Relaxed structures from a DFT study of these cases:
- the reaction O-H* + SiMe3(NMe2) → O-SiMe3* + HNMe2 (SiMe3(NMe2) = (dimethylamino)trimethylsilane) on a disordered RuO2 layer on Ru(0001), with 3.8 OH per nm² (a model of ruthenium's native oxide)
- the reaction SiMe3(NMe2) → C5H14NSi* + H* (by C-H scission; SiMe3(NMe2) = (dimethylamino)trimethylsilane) on a disordered RuO2 layer on Ru(0001), with 3.8 OH per nm² (a model of ruthenium's native oxide)
- (dimethylamino)trimethylsilane adsorbed on a disordered RuO2 layer on Ru(0001), with 3.8 OH per nm² (a model of ruthenium's native oxide)
- the reaction SiMe3(NMe2) → SiC5H15N(H)* (in which the surface's O-H bond parts, with what it took from the surface in brackets; SiMe3(NMe2) = (dimethylamino)trimethylsilane) on a disordered RuO2 layer on Ru(0001), with 3.8 OH per nm² (a model of ruthenium's native oxide)

They can include metastable forms and reference structures, such as a clean host or a free molecule. Learned potentials proposed many of the starting structures, and made any amorphous part.

A slab (C3H14O35Ru91Si, net moment 3.5 μB), relaxed in r2SCAN+rVV10 with the first 25 atoms held:
144
Lattice="13.485 0 0 -6.7425 11.6784 0 0 0 30" pbc="T T F"
Ru 1.348 0.779 6
Ru 4.045 0.779 6
Ru 6.742 0.779 6
Ru 9.44 0.779 6
Ru 12.136 0.779 6
Ru 0 3.114 6
Ru 2.697 3.114 6
Ru 5.394 3.114 6
Ru 8.091 3.114 6
Ru 10.788 3.114 6
Ru -1.348 5.45 6
Ru 1.348 5.45 6
Ru 4.045 5.45 6
Ru 6.742 5.45 6
Ru 9.44 5.45 6
Ru -2.697 7.786 6
Ru 0 7.786 6
Ru 2.697 7.786 6
Ru 5.394 7.786 6
Ru 8.091 7.786 6
Ru -4.045 10.121 6
Ru -1.348 10.121 6
Ru 1.348 10.121 6
Ru 4.045 10.121 6
Ru 6.742 10.121 6
Ru 5.386 1.559 8.03
Ru -1.35 3.899 8.045
Ru 1.335 3.901 8.027
Ru 4.026 3.908 8.038
Ru 9.429 3.879 8.009
Ru -2.682 6.225 8.027
Ru -0.02 6.246 8.039
Ru -4.041 8.547 8.04
Ru -1.347 8.571 8.046
Ru 1.355 8.571 8.036
Ru 6.743 8.558 8.018
Ru -5.374 10.915 8.035
Ru -2.702 10.895 8.037
Ru 0.007 1.54 8.071
Ru 10.795 1.54 8.054
Ru 2.665 1.565 8.071
Ru 8.099 1.558 8.078
Ru 6.752 3.879 8.062
Ru 2.728 6.241 8.052
Ru 5.409 6.208 8.074
Ru 8.076 6.235 8.054
Ru 4.073 8.59 8.066
Ru 0.002 10.893 8.055
Ru 2.711 10.881 8.093
Ru 5.396 10.916 8.071
Ru 9.445 5.419 10.042
Ru 1.346 5.529 10.027
Ru 6.672 0.75 10.113
Ru 4.025 0.882 10.105
Ru 5.413 3.084 10.093
Ru 10.721 3.058 10.051
Ru -0.044 3.194 10.079
Ru 2.595 3.188 10.119
Ru 6.772 5.359 10.142
Ru -2.688 7.742 10.091
Ru 5.434 7.695 10.142
Ru -0.014 7.801 10.109
Ru 2.779 7.794 10.105
Ru 8.168 7.78 10.122
Ru 1.254 10.038 10.145
Ru -3.991 10.069 10.103
Ru -1.297 10.13 10.147
Ru 6.83 10.252 10.064
Ru 1.312 0.827 10.225
Ru 9.461 0.832 10.175
Ru 12.182 0.82 10.193
Ru 8.13 3.058 10.195
Ru -1.306 5.444 10.176
Ru 4.103 5.45 10.162
Ru 4.255 10.055 10.281
O 2.613 10.785 11.38
O 9.523 2.429 11.703
O -0.618 4.3 11.788
O -2.741 9.909 11.811
O 6.388 0.64 12.027
O 3.926 1.34 11.993
O 9.557 5.112 11.966
O 1.194 6.114 11.988
O 5.683 7.395 12.04
O 2.235 3.494 12.076
O 8.45 7.663 12.116
O 3.003 7.962 12.078
O 11.935 1.138 12.203
Ru 6.812 8.926 12.247
O 5.073 9.966 12.223
O 1.28 1.029 12.257
O 6.83 4.803 12.263
Ru -3.938 11.514 12.346
Ru 6.57 2.567 12.353
Ru 4.103 3.24 12.434
O 4.147 5.271 12.418
Ru 6.516 11.37 12.372
Ru -3.013 8.072 12.617
Ru -2.121 5.566 12.724
Ru -0.265 7.529 12.673
Ru 1.699 9.385 12.652
Ru -0.825 10.469 12.762
O -5.409 10.258 12.924
Ru 0.863 4.582 13.147
Ru 8.255 5.862 13.215
Ru 2.661 6.456 13.255
Ru 5.781 6.006 13.487
Ru 9.434 2.853 13.612
O -1.434 8.728 13.577
H 7.867 0.788 13.725
O 11.117 3.9 13.665
O 0.769 10.613 13.733
O 7.792 1.76 13.827
Ru 12.065 2.143 13.832
O 5.29 2.775 13.753
O -0.506 5.892 13.798
O -3.411 6.588 13.811
O 1.307 7.86 13.816
O -2.442 11.259 13.855
O 0.16 3.014 14.005
H 4.539 0.471 14.159
O 8.429 4.237 14.233
O 12.84 0.314 14.329
O 7.146 7.067 14.28
O 4.27 7.003 14.426
O 2.276 4.915 14.601
O 10.467 1.837 14.766
H 6.399 4.222 15.043
O 5.689 4.883 15.019
H 4.219 6.613 15.311
H 1.839 5.234 15.402
H 6.859 9.13 15.438
H -4.401 11.193 15.364
H 1.974 1.245 15.518
Si 6.676 11.579 15.846
C 1.761 0.25 15.924
H 5.222 9.594 15.907
C 6.281 9.782 16.097
H -0.738 2.035 16.939
H 2.118 0.23 16.957
H 11.436 0.851 17.009
C 12.518 0.974 17.076
H 6.5 9.474 17.124
H 12.829 0.704 18.088

A slab (C3H14O35Ru91Si, net moment 3.4 μB), relaxed in r2SCAN+rVV10 with the first 25 atoms held:
144
Lattice="13.485 0 0 -6.7425 11.6784 0 0 0 30" pbc="T T F"
Ru 1.348 0.779 6
Ru 4.045 0.779 6
Ru 6.742 0.779 6
Ru 9.44 0.779 6
Ru 12.136 0.779 6
Ru 0 3.114 6
Ru 2.697 3.114 6
Ru 5.394 3.114 6
Ru 8.091 3.114 6
Ru 10.788 3.114 6
Ru -1.348 5.45 6
Ru 1.348 5.45 6
Ru 4.045 5.45 6
Ru 6.742 5.45 6
Ru 9.44 5.45 6
Ru -2.697 7.786 6
Ru 0 7.786 6
Ru 2.697 7.786 6
Ru 5.394 7.786 6
Ru 8.091 7.786 6
Ru -4.045 10.121 6
Ru -1.348 10.121 6
Ru 1.348 10.121 6
Ru 4.045 10.121 6
Ru 6.742 10.121 6
Ru 5.386 1.559 8.029
Ru -1.35 3.899 8.044
Ru 1.335 3.901 8.027
Ru 4.026 3.908 8.038
Ru 9.429 3.879 8.009
Ru -2.681 6.225 8.027
Ru -0.02 6.246 8.039
Ru -4.041 8.547 8.04
Ru -1.348 8.571 8.046
Ru 1.355 8.571 8.036
Ru 6.743 8.558 8.018
Ru -5.374 10.916 8.035
Ru -2.702 10.895 8.037
Ru 0.007 1.539 8.071
Ru 10.795 1.54 8.053
Ru 2.664 1.565 8.072
Ru 8.099 1.559 8.078
Ru 6.752 3.879 8.061
Ru 2.729 6.241 8.052
Ru 5.409 6.209 8.074
Ru 8.076 6.236 8.054
Ru 4.073 8.59 8.066
Ru 0.002 10.893 8.055
Ru 2.711 10.881 8.093
Ru 5.396 10.916 8.071
Ru 9.446 5.419 10.041
Ru 1.346 5.529 10.027
Ru 6.671 0.749 10.112
Ru 4.025 0.882 10.104
Ru 5.413 3.084 10.093
Ru 10.721 3.058 10.051
Ru -0.044 3.194 10.079
Ru 2.595 3.188 10.118
Ru 6.772 5.359 10.142
Ru -2.688 7.742 10.092
Ru 5.434 7.695 10.141
Ru -0.014 7.801 10.109
Ru 2.779 7.794 10.105
Ru 8.167 7.782 10.123
Ru 1.254 10.038 10.145
Ru -3.989 10.07 10.103
Ru -1.297 10.131 10.147
Ru 6.83 10.251 10.064
Ru 1.31 0.828 10.231
Ru 9.461 0.832 10.174
Ru 12.181 0.82 10.191
Ru 8.13 3.059 10.198
Ru -1.305 5.443 10.177
Ru 4.103 5.451 10.162
Ru 4.256 10.056 10.281
O 2.613 10.785 11.38
O 9.524 2.431 11.702
O -0.618 4.301 11.788
O -2.738 9.911 11.811
O 6.389 0.638 12.027
O 3.927 1.339 11.992
O 9.558 5.112 11.966
O 1.195 6.115 11.987
O 5.684 7.396 12.04
O 2.236 3.496 12.075
O 8.45 7.664 12.117
O 3.005 7.963 12.078
O 11.936 1.139 12.202
Ru 6.813 8.928 12.248
O 5.075 9.968 12.223
O 1.281 1.035 12.261
O 6.83 4.804 12.262
Ru -3.938 11.514 12.342
Ru 6.571 2.563 12.353
Ru 4.105 3.24 12.431
O 4.149 5.272 12.417
Ru 6.52 11.373 12.37
Ru -3.012 8.073 12.616
Ru -2.12 5.567 12.724
Ru -0.262 7.532 12.674
Ru 1.701 9.386 12.652
Ru -0.823 10.469 12.764
O -5.407 10.26 12.925
Ru 0.865 4.583 13.147
Ru 8.255 5.862 13.214
Ru 2.663 6.456 13.254
Ru 5.783 6.007 13.486
Ru 9.437 2.852 13.612
O -1.434 8.728 13.577
H 7.87 0.787 13.728
O 11.119 3.901 13.669
O 0.77 10.612 13.735
O 7.793 1.759 13.828
Ru 12.066 2.144 13.831
O 5.291 2.777 13.751
O -0.505 5.894 13.797
O -3.41 6.589 13.809
O 1.311 7.86 13.817
O -2.437 11.261 13.855
O 0.161 3.016 14.004
H 4.544 0.474 14.157
O 8.43 4.237 14.229
O 12.84 0.313 14.327
O 7.147 7.066 14.28
O 4.272 7.003 14.426
O 2.278 4.915 14.601
O 10.469 1.836 14.765
H 6.395 4.219 15.042
O 5.689 4.883 15.018
H 4.22 6.606 15.309
H 1.841 5.233 15.402
H -4.344 11.371 15.35
H 1.928 1.402 15.458
H 7.091 9.191 15.453
Si 6.72 11.619 15.838
C 1.78 0.409 15.893
H 5.415 9.525 15.89
C 6.453 9.799 16.097
H 2.143 0.439 16.924
H -0.825 2.027 16.939
H 11.432 0.76 17.018
C 12.504 0.954 17.076
H 6.675 9.516 17.13
H 12.841 0.705 18.086

A slab (C5H21NO35Ru91Si, net moment 0.3 μB), relaxed in r2SCAN+rVV10 with the first 25 atoms held:
154
Lattice="13.485 0 0 -6.7425 11.6784 0 0 0 30" pbc="T T F"
Ru 1.348 0.779 6
Ru 4.045 0.779 6
Ru 6.742 0.779 6
Ru 9.44 0.779 6
Ru 12.136 0.779 6
Ru 0 3.114 6
Ru 2.697 3.114 6
Ru 5.394 3.114 6
Ru 8.091 3.114 6
Ru 10.788 3.114 6
Ru -1.348 5.45 6
Ru 1.348 5.45 6
Ru 4.045 5.45 6
Ru 6.742 5.45 6
Ru 9.44 5.45 6
Ru -2.697 7.786 6
Ru 0 7.786 6
Ru 2.697 7.786 6
Ru 5.394 7.786 6
Ru 8.091 7.786 6
Ru -4.045 10.121 6
Ru -1.348 10.121 6
Ru 1.348 10.121 6
Ru 4.045 10.121 6
Ru 6.742 10.121 6
Ru 5.389 1.561 8.028
Ru 1.336 3.9 8.023
Ru 4.037 3.902 8.039
Ru 9.432 3.88 8.015
Ru -2.68 6.226 8.022
Ru -0.017 6.246 8.032
Ru -4.045 8.545 8.041
Ru -1.346 8.57 8.049
Ru 1.355 8.566 8.037
Ru 6.742 8.557 8.021
Ru -5.376 10.916 8.039
Ru -2.701 10.886 8.037
Ru 0.004 1.539 8.067
Ru 8.097 1.548 8.067
Ru 10.781 1.544 8.072
Ru 2.666 1.565 8.065
Ru -1.361 3.894 8.055
Ru 6.745 3.883 8.058
Ru 2.731 6.236 8.051
Ru 5.41 6.212 8.08
Ru 8.073 6.237 8.056
Ru 4.078 8.589 8.074
Ru -0.001 10.893 8.062
Ru 2.714 10.887 8.104
Ru 5.392 10.915 8.071
Ru 9.44 5.422 10.033
Ru 1.345 5.525 10.023
Ru 6.683 0.754 10.115
Ru 4.034 0.867 10.085
Ru 5.397 3.084 10.106
Ru 8.096 3.057 10.115
Ru 10.742 3.092 10.055
Ru -0.034 3.189 10.073
Ru 2.596 3.168 10.122
Ru 6.777 5.36 10.149
Ru -2.69 7.738 10.087
Ru -0.017 7.797 10.113
Ru 2.779 7.79 10.102
Ru 8.165 7.779 10.132
Ru 1.251 10.028 10.147
Ru -3.991 10.066 10.104
Ru 6.82 10.25 10.064
Ru 1.314 0.831 10.208
Ru 9.43 0.849 10.202
Ru 12.167 0.813 10.184
Ru -1.303 5.438 10.161
Ru 4.107 5.452 10.162
Ru 5.426 7.691 10.174
Ru -1.3 10.125 10.158
Ru 4.25 10.054 10.286
O 2.605 10.77 11.389
O -0.593 4.273 11.777
O -2.72 9.888 11.823
O 9.502 5.091 11.942
O 6.559 0.581 12.04
O 3.991 1.297 11.959
O 8.836 2.208 11.958
O 1.194 6.084 11.987
O 2.245 3.473 12.096
O 5.683 7.398 12.104
O 2.992 7.965 12.081
O 1.294 1.016 12.243
O 11.885 1.124 12.208
O 8.434 7.664 12.15
Ru 6.814 8.945 12.239
O 5.067 9.967 12.248
Ru 4.113 3.249 12.314
O 6.896 4.839 12.278
Ru -3.918 11.505 12.346
O 4.192 5.267 12.396
Ru 6.515 11.377 12.384
Ru 6.831 2.475 12.48
Ru -2.994 8.042 12.623
Ru -2.148 5.495 12.704
Ru -0.268 7.494 12.674
Ru 1.686 9.372 12.668
Ru -0.81 10.448 12.788
O -5.404 10.265 12.906
Ru 0.866 4.555 13.15
Ru 8.289 5.882 13.249
Ru 2.667 6.431 13.236
O 10.988 3.694 13.328
Ru 5.789 6 13.462
O 5.254 2.671 13.632
O -1.432 8.702 13.584
Ru 12.069 2.12 13.815
Ru 9.301 2.79 13.781
O -0.541 5.836 13.782
O -3.393 6.536 13.817
O 1.31 7.822 13.822
O 0.762 10.563 13.797
O -2.444 11.281 13.863
H 4.556 0.513 14.087
H 7.722 0.781 14.139
O 0.131 3.031 14.052
O 7.628 1.75 14.251
O 12.944 0.347 14.386
O 8.41 4.298 14.389
O 4.258 6.951 14.431
H 4.37 7.91 14.368
O 7.197 7.044 14.521
O 2.328 4.87 14.568
H 5.478 3.788 14.696
H 5.525 11.489 14.817
O 10.537 1.917 14.88
H 4.857 9.704 14.947
H 6.862 4.357 15.039
O 5.902 4.621 15.047
H -5.448 9.904 15.325
H 1.957 5.2 15.396
C 7.51 6.985 15.991
H 8.44 7.555 16.022
C 4.725 9.754 16.036
H 7.705 5.941 16.244
H 3.9 9.082 16.295
H 4.384 10.764 16.29
C -5.673 10.117 16.372
H -5.791 11.2 16.449
H 4.737 6.371 16.664
N 6.524 7.535 16.811
Si 6.28 9.261 16.981
H -4.808 9.829 16.975
C 5.527 6.623 17.374
H 6.009 5.696 17.691
H 5.078 7.082 18.255
C 5.974 9.666 18.777
H 5.94 10.751 18.905
H 5.027 9.27 19.149
H 6.774 9.281 19.412

A slab (C5H21NO35Ru91Si, net moment 4.5 μB), relaxed in r2SCAN+rVV10 with the first 25 atoms held:
154
Lattice="13.485 0 0 -6.7425 11.6784 0 0 0 30" pbc="T T F"
Ru 1.348 0.779 6
Ru 4.045 0.779 6
Ru 6.742 0.779 6
Ru 9.44 0.779 6
Ru 12.136 0.779 6
Ru 0 3.114 6
Ru 2.697 3.114 6
Ru 5.394 3.114 6
Ru 8.091 3.114 6
Ru 10.788 3.114 6
Ru -1.348 5.45 6
Ru 1.348 5.45 6
Ru 4.045 5.45 6
Ru 6.742 5.45 6
Ru 9.44 5.45 6
Ru -2.697 7.786 6
Ru 0 7.786 6
Ru 2.697 7.786 6
Ru 5.394 7.786 6
Ru 8.091 7.786 6
Ru -4.045 10.121 6
Ru -1.348 10.121 6
Ru 1.348 10.121 6
Ru 4.045 10.121 6
Ru 6.742 10.121 6
Ru 5.386 1.559 8.027
Ru -1.349 3.903 8.043
Ru 1.335 3.903 8.022
Ru 4.032 3.905 8.036
Ru 9.43 3.886 8.012
Ru -2.686 6.224 8.032
Ru -0.023 6.247 8.041
Ru -4.042 8.548 8.042
Ru -1.347 8.571 8.048
Ru 1.353 8.57 8.038
Ru 6.745 8.557 8.022
Ru -5.376 10.919 8.034
Ru -2.704 10.894 8.038
Ru 0.01 1.539 8.079
Ru 10.799 1.539 8.051
Ru 2.667 1.564 8.071
Ru 8.096 1.551 8.065
Ru 6.747 3.886 8.055
Ru 2.727 6.239 8.054
Ru 5.409 6.212 8.08
Ru 8.077 6.236 8.062
Ru 4.076 8.591 8.068
Ru -0.002 10.892 8.059
Ru 2.71 10.869 8.082
Ru 5.394 10.92 8.062
Ru 10.716 3.058 10.047
Ru 1.341 5.53 10.032
Ru 6.682 0.759 10.105
Ru 4.034 0.887 10.112
Ru 5.421 3.079 10.097
Ru -0.043 3.198 10.074
Ru 2.592 3.178 10.115
Ru 6.773 5.364 10.149
Ru 9.437 5.425 10.058
Ru -2.691 7.743 10.089
Ru 5.437 7.71 10.149
Ru -0.018 7.802 10.114
Ru 2.776 7.799 10.099
Ru 8.168 7.782 10.133
Ru 1.25 10.039 10.147
Ru -3.994 10.075 10.104
Ru 6.821 10.259 10.056
Ru 1.322 0.832 10.25
Ru 9.457 0.832 10.154
Ru 12.186 0.841 10.214
Ru 8.123 3.047 10.16
Ru -1.312 5.445 10.188
Ru 4.1 5.461 10.165
Ru -1.302 10.134 10.158
Ru 4.25 10.069 10.285
O 2.602 10.781 11.386
O 9.481 2.349 11.612
O -0.647 4.289 11.778
O -2.741 9.89 11.821
O 6.512 0.697 12.036
O 3.972 1.367 11.986
O 9.497 5.098 11.993
O 1.188 6.101 11.999
O 2.236 3.523 12.088
O 5.688 7.442 12.057
O 8.46 7.67 12.137
O 2.98 8.005 12.069
O 12.016 1.222 12.173
Ru 6.837 8.965 12.248
O 5.099 10.023 12.229
O 1.324 1.081 12.274
Ru 4.116 3.318 12.347
O 6.821 4.849 12.304
Ru -3.912 11.539 12.337
Ru 6.647 2.627 12.423
O 4.151 5.334 12.405
Ru 6.538 11.44 12.352
Ru -2.99 8.046 12.63
Ru -0.273 7.504 12.672
Ru 1.67 9.409 12.664
Ru -2.158 5.504 12.753
Ru -0.83 10.494 12.76
O -5.398 10.311 12.91
Ru 0.846 4.538 13.138
Ru 2.669 6.497 13.247
Ru 8.23 5.891 13.271
Ru 9.177 2.936 13.533
Ru 5.768 6.057 13.509
O 10.969 3.751 13.565
O -1.42 8.74 13.568
O 5.231 2.847 13.705
O -0.528 5.857 13.802
O -3.406 6.573 13.841
O 1.292 7.87 13.821
O 0.75 10.635 13.756
H 7.759 0.868 13.909
O 0.138 3.042 13.918
O -2.443 11.307 13.862
Ru 12.014 2.105 14.041
H 4.553 0.534 14.106
O 7.598 1.826 14.058
O 10.193 1.551 14.281
O 7.141 7.107 14.327
O 12.812 0.237 14.377
O 4.261 7.055 14.448
O 8.399 4.349 14.471
O 2.273 4.928 14.579
H 5.357 11.32 14.646
O 5.653 4.923 15.039
H 6.408 4.313 15.087
H 4.204 6.622 15.313
H 1.838 5.269 15.372
H -0.862 4.585 15.798
H 3.563 11.323 15.78
H 10.882 4.352 15.946
H 0.665 2.73 16.034
H 8.531 2.12 16.231
N -1.444 2.579 16.151
C -1.638 4.043 16.339
H 0.076 1.154 16.567
C -0.082 2.228 16.647
C 4.034 11.517 16.744
H 5.025 11.057 16.776
C 9.108 2.415 17.105
Si 10.798 1.65 17.172
H 9.116 3.505 17.153
H -1.574 4.298 17.402
H 3.43 11.014 17.505
H 0.032 2.546 17.684
H 8.569 2.06 17.99
C 11.396 1.796 18.944
H 12.3 1.219 19.143
H 11.571 2.825 19.262
H 10.607 1.395 19.586

A slab (C5H21NO35Ru91Si, net moment 4.5 μB), relaxed in r2SCAN+rVV10 with the first 25 atoms held:
154
Lattice="13.485 0 0 -6.7425 11.6784 0 0 0 30" pbc="T T F"
Ru 1.348 0.779 6
Ru 4.045 0.779 6
Ru 6.742 0.779 6
Ru 9.44 0.779 6
Ru 12.136 0.779 6
Ru 0 3.114 6
Ru 2.697 3.114 6
Ru 5.394 3.114 6
Ru 8.091 3.114 6
Ru 10.788 3.114 6
Ru -1.348 5.45 6
Ru 1.348 5.45 6
Ru 4.045 5.45 6
Ru 6.742 5.45 6
Ru 9.44 5.45 6
Ru -2.697 7.786 6
Ru 0 7.786 6
Ru 2.697 7.786 6
Ru 5.394 7.786 6
Ru 8.091 7.786 6
Ru -4.045 10.121 6
Ru -1.348 10.121 6
Ru 1.348 10.121 6
Ru 4.045 10.121 6
Ru 6.742 10.121 6
Ru 5.388 1.56 8.035
Ru 1.336 3.9 8.027
Ru 4.034 3.899 8.04
Ru 9.432 3.878 8.015
Ru -2.68 6.224 8.023
Ru -0.018 6.244 8.034
Ru -4.046 8.543 8.038
Ru 1.354 8.567 8.036
Ru 6.744 8.559 8.016
Ru -5.387 10.92 8.029
Ru -2.697 10.889 8.035
Ru 0.001 1.543 8.07
Ru 8.1 1.544 8.064
Ru 10.782 1.542 8.077
Ru 2.668 1.568 8.065
Ru -1.362 3.895 8.059
Ru 6.746 3.882 8.06
Ru 2.731 6.234 8.055
Ru 5.411 6.207 8.077
Ru 8.074 6.235 8.055
Ru -1.343 8.57 8.051
Ru 4.074 8.59 8.068
Ru 0 10.89 8.06
Ru 2.713 10.889 8.104
Ru 5.394 10.912 8.072
Ru 9.443 5.419 10.037
Ru 1.346 5.527 10.033
Ru 6.685 0.752 10.112
Ru 4.027 0.87 10.088
Ru 8.082 3.047 10.111
Ru 5.408 3.087 10.109
Ru 10.741 3.093 10.062
Ru -0.034 3.188 10.077
Ru 2.591 3.164 10.139
Ru 6.775 5.36 10.148
Ru -2.688 7.735 10.079
Ru 5.43 7.694 10.147
Ru -0.014 7.796 10.119
Ru 2.775 7.791 10.097
Ru 8.166 7.775 10.127
Ru -4.006 10.075 10.081
Ru 6.829 10.252 10.065
Ru 1.327 0.819 10.187
Ru 9.434 0.85 10.205
Ru 12.167 0.809 10.186
Ru -1.308 5.44 10.172
Ru 4.103 5.451 10.164
Ru 1.249 10.023 10.154
Ru -1.309 10.118 10.167
Ru 4.26 10.05 10.292
O 2.61 10.762 11.394
O -2.794 9.824 11.748
O -0.577 4.269 11.783
O 6.558 0.602 12.046
O 3.988 1.323 11.955
O 8.875 2.181 11.961
O 9.518 5.109 11.955
O 1.195 6.091 12.005
O 2.234 3.471 12.11
O 5.697 7.392 12.052
O 8.47 7.64 12.123
O 2.977 7.963 12.065
O 11.93 1.093 12.215
Ru 6.842 8.915 12.241
O 5.105 9.959 12.242
O 1.363 0.967 12.257
Ru 4.107 3.28 12.327
O 6.89 4.805 12.288
O 4.16 5.295 12.411
Ru 6.564 11.347 12.385
Ru -3.843 11.481 12.421
Ru 6.854 2.502 12.459
Ru -2.978 8.014 12.625
Ru -2.136 5.493 12.722
Ru -0.26 7.489 12.669
Ru 1.682 9.381 12.68
Ru -0.849 10.527 12.836
O -5.369 10.233 12.924
Ru 0.862 4.555 13.165
O 11 3.661 13.307
Ru 8.265 5.864 13.257
Ru 2.671 6.46 13.256
O 5.326 2.764 13.547
Ru 5.802 5.994 13.488
O -1.427 8.72 13.566
O -2.428 11.218 13.749
Ru 12.076 2.086 13.82
Ru 9.311 2.782 13.778
O -0.535 5.834 13.806
O -3.38 6.53 13.833
O 1.293 7.841 13.833
O 0.753 10.597 13.795
H 7.723 0.785 14.108
O 0.134 3.014 14.064
O 7.633 1.751 14.249
O 7.152 7.052 14.331
O 12.94 0.285 14.42
O 8.441 4.292 14.363
O 4.289 6.988 14.434
O 2.258 4.947 14.647
H 5.495 11.412 14.789
O 10.55 1.911 14.888
H 4.181 0.661 15.012
H 2.682 2.547 14.992
H 6.517 4.261 15.024
O 5.715 4.813 15.001
H 1.846 0.975 15.057
H -4.294 9.876 15.138
H 4.228 6.566 15.303
H 1.779 5.328 15.395
C 2.493 1.662 15.599
H -1.275 9.923 15.821
N 3.792 1.006 15.923
H 4.807 2.86 15.869
C -4.501 10.128 16.179
H -5.468 10.634 16.211
H 1.999 1.969 16.522
C 4.744 1.986 16.515
H 5.729 1.531 16.592
H -4.598 9.186 16.728
C -1.488 10.268 16.835
Si -3.13 11.118 16.924
H -0.658 10.891 17.172
H 4.385 2.279 17.501
H -1.515 9.384 17.478
C 3.199 0.009 18.648
H 2.336 0.677 18.673
H 4.036 0.507 19.141
H -3.801 10.811 19.25
